Relaxed crystal structures

NaZnAl2N3 (P63/mmc), relaxed in r2SCAN:
{"group": "P6_3/mmc", "cell": {"a": 3.246, "c": 19.103}, "sites": [["Na", "2a", 0, 0, 0], ["Zn", "2c", "1/3", "2/3", 0.25], ["Al", "4f", "1/3", "2/3", 0.6436], ["N", "2d", "1/3", "2/3", 0.75], ["N", "4e", 0, 0, 0.1197]]}

NaZnAl2N3 (P63/mmc), relaxed in r2SCAN:
{"group": "P6_3/mmc", "cell": {"a": 3.256, "c": 17.397}, "sites": [["Na", "2a", 0, 0, 0], ["Zn", "2c", "1/3", "2/3", 0.25], ["Al", "4f", "1/3", "2/3", 0.6367], ["N", "2d", "1/3", "2/3", 0.75], ["N", "4f", "1/3", "2/3", 0.1069]]}

NaZnAl2N3 (Pmn21), relaxed in r2SCAN:
{"group": "Pmn2_1", "cell": {"a": 3.191, "b": 10.06, "c": 5.16}, "sites": [["Al", "2a", 0, 0.0381, -0.0154], ["N", "2a", 0, 0.0481, 0.3624], ["Al", "2a", 0, 0.2266, 0.5], ["N", "2a", 0, 0.2154, 0.864], ["Zn", "2a", 0, 0.7321, 0.5504], ["N", "2a", 0, 0.6769, 0.9127], ["Na", "2a", 0, 0.4589, 0.7236]]}

NaZnAl2N3 (Pmn21), relaxed in r2SCAN:
{"group": "Pmn2_1", "cell": {"a": 3.199, "b": 51.859, "c": 5.014}, "sites": [["Al", "2a", 0, 0.0084, -0.0112], ["N", "2a", 0, 0.0082, 0.3705], ["Al", "2a", 0, 0.0429, 0.4888], ["N", "2a", 0, 0.0431, 0.8705], ["Al", "2a", 0, 0.9403, 0.4888], ["N", "2a", 0, 0.9406, 0.8705], ["Al", "2a", 0, 0.9058, -0.0112], ["N", "2a", 0, 0.9057, 0.3705], ["Al", "2a", 0, 0.1109, -0.0113], ["N", "2a", 0, 0.1108, 0.3704], ["Al", "2a", 0, 0.1455, 0.4887], ["N", "2a", 0, 0.1455, 0.8703], ["Al", "2a", 0, 0.838, 0.4885], ["N", "2a", 0, 0.8378, 0.8703], ["Al", "2a", 0, 0.8029, -0.0115], ["N", "2a", 0, 0.8035, 0.3698], ["Al", "2a", 0, 0.213, 0.9872], ["N", "2a", 0, 0.214, 0.37], ["Al", "2a", 0, 0.2491, 0.5], ["N", "2a", 0, 0.2472, 0.8699], ["Zn", "2a", 0, 0.742, 0.5481], ["N", "2a", 0, 0.7316, 0.9186], ["Na", "2a", 0, 0.2945, 0.7139], ["Na", "2a", 0, 0.6888, 0.7162], ["N", "2a", 0, 0.3345, 0.954], ["Zn", "2a", 0, 0.6535, 0.2646], ["Zn", "2a", 0, 0.3579, 0.264], ["N", "2a", 0, 0.6301, 0.9539], ["Na", "2a", 0, 0.3929, 0.712], ["Na", "2a", 0, 0.59, 0.7119], ["N", "2a", 0, 0.433, 0.9537], ["Zn", "2a", 0, 0.555, 0.2636], ["Zn", "2a", 0, 0.4565, 0.2637], ["N", "2a", 0, 0.5316, 0.9537], ["Na", "2a", 0, 0.4914, 0.712]]}

NaZnAlN2 (P2/m), relaxed in r2SCAN:
{"group": "P2/m", "cell": {"a": 5.731, "b": 3.241, "c": 6.378, "beta": 88.28}, "sites": [["Na", "1a", 0, 0, 0], ["Na", "1e", 0.5, 0.5, 0], ["Al", "2m", 0.3275, 0, 0.6347], ["N", "2m", 0.3474, 0, 0.3241], ["Zn", "2n", 0.8482, 0.5, 0.6683], ["N", "2n", 0.8148, 0.5, 0.2698]]}

NaZnAl2N3 (Pnnm), relaxed in r2SCAN:
{"group": "Pnnm", "cell": {"a": 5.597, "b": 18.154, "c": 3.187}, "sites": [["Na", "2a", 0, 0, 0], ["Na", "2c", 0, 0.5, 0], ["Al", "4g", 0.3089, 0.13, 0], ["N", "4g", 0.6445, 0.1228, 0], ["Zn", "4g", 0.3455, 0.3808, 0], ["N", "4g", 0.6809, 0.4083, 0], ["Al", "4g", 0.6496, 0.2293, 0], ["N", "4g", 0.3036, 0.2381, 0]]}

NaZnAl2N3 (Pbam), relaxed in r2SCAN:
{"group": "Pbam", "cell": {"a": 11.301, "b": 17.657, "c": 3.204}, "sites": [["Na", "2a", 0, 0, 0], ["Na", "2c", 0, 0.5, 0], ["Na", "4h", 0.2403, 0.9967, 0.5], ["N", "4h", 0.0953, 0.0965, 0.5], ["Al", "4g", 0.1647, 0.1305, 0], ["N", "4g", 0.3255, 0.098, 0], ["Al", "4h", 0.3965, 0.1314, 0.5], ["N", "4h", 0.5613, 0.1182, 0.5], ["Zn", "4g", 0.6586, 0.1168, 0], ["N", "4g", 0.8288, 0.1191, 0], ["Zn", "4h", 0.9295, 0.1221, 0.5], ["N", "4g", 0.1577, 0.2418, 0], ["N", "4h", 0.4039, 0.2418, 0.5], ["Al", "4h", 0.5739, 0.2305, 0.5], ["Al", "4g", 0.8236, 0.2279, 0]]}

NaZnAl2N3 (Pbca), relaxed in r2SCAN:
{"group": "Pbca", "cell": {"a": 5.545, "b": 17.981, "c": 6.459}, "sites": [["Na", "8c", 0.752, -0.0038, 0.624], ["Al", "8c", 0.1037, 0.1301, 0.6416], ["N", "8c", 0.4144, 0.0917, 0.6455], ["Zn", "8c", 0.0848, 0.1202, 0.1047], ["N", "8c", 0.4424, 0.121, 0.1143], ["N", "8c", 0.1073, 0.2401, 0.6334], ["Al", "8c", 0.4361, 0.2284, 0.1257]]}

NaZnAl2N3 (C2/m), relaxed in r2SCAN:
{"group": "C2/m", "cell": {"a": 5.637, "b": 9.589, "c": 6.564, "beta": 86.36}, "sites": [["Na", "4g", 0, 0.3275, 0], ["Zn", "4i", 0.3239, 0, 0.6912], ["Al", "8j", 0.319, 0.3408, 0.635], ["N", "4i", 0.3337, 0, 0.2693], ["N", "8j", 0.3557, 0.324, 0.3271]]}

NaZnAlN2 (P21/c), relaxed in r2SCAN:
{"group": "P2_1/c", "cell": {"a": 6.336, "b": 6.597, "c": 5.647, "beta": 88.76}, "sites": [["Na", "4e", 0.992, 0.6254, 0.7541], ["Al", "4e", 0.367, 0.6341, 0.0845], ["N", "4e", 0.273, 0.6448, 0.4032], ["Zn", "4e", 0.3323, 0.1087, 0.0784], ["N", "4e", 0.3197, 0.1161, 0.4312]]}

NaZnAl2N3 (P21/c), relaxed in r2SCAN:
{"group": "P2_1/c", "cell": {"a": 17.955, "b": 6.461, "c": 5.551, "beta": 88.64}, "sites": [["Na", "4e", 0.1757, 0.6258, 0.7543], ["Na", "4e", 0.1833, 0.3751, 0.2501], ["Al", "4e", 0.3099, 0.6408, 0.0964], ["N", "4e", 0.2713, 0.6456, 0.4102], ["Zn", "4e", 0.3001, 0.1037, 0.0789], ["N", "4e", 0.3019, 0.116, 0.4355], ["N", "4e", 0.4192, 0.6329, 0.0919], ["Al", "4e", 0.4097, 0.1255, 0.4229], ["N", "4e", 0.4415, 0.1285, 0.0891], ["Al", "4e", 0.4507, 0.633, 0.4136], ["Al", "4e", 0.0483, 0.3651, 0.916], ["N", "4e", 0.0853, 0.3535, 0.5989], ["Zn", "4e", 0.0614, 0.8945, 0.9235], ["N", "4e", 0.0624, 0.8813, 0.5709]]}

NaZnAl2N3 (Pbca), relaxed in r2SCAN+rVV10:
{"group": "Pbca", "cell": {"a": 5.538, "b": 17.873, "c": 6.453}, "sites": [["Na", "8c", 0.7527, -0.004, 0.624], ["Al", "8c", 0.1034, 0.1298, 0.6416], ["N", "8c", 0.4143, 0.0914, 0.6454], ["Zn", "8c", 0.0845, 0.12, 0.1046], ["N", "8c", 0.4422, 0.1204, 0.1143], ["N", "8c", 0.1066, 0.2403, 0.6332], ["Al", "8c", 0.4355, 0.2284, 0.1258]]}

NaZnAl2N3 (Pnc2), relaxed in r2SCAN:
{"group": "Pnc2", "cell": {"a": 8.895, "b": 9.727, "c": 5.561}, "sites": [["Na", "2a", 0, 0, 0], ["Na", "4c", 0.0053, 0.1625, 0.494], ["Zn", "2b", 0.5, 0, 0.6878], ["Zn", "4c", 0.2453, 0.1543, 0.826], ["Al", "4c", 0.2627, 0.6738, 0.34], ["Al", "4c", 0.2702, 0.5134, 0.8391], ["Al", "4c", 0.461, 0.1705, 0.1718], ["N", "2b", 0.5, 0, 0.3228], ["N", "4c", 0.1987, 0.6664, 0.6678], ["N", "4c", 0.2064, 0.5179, 0.1579], ["N", "4c", 0.2423, 0.157, 0.1847], ["N", "4c", 0.4785, 0.6794, 0.3532]]}
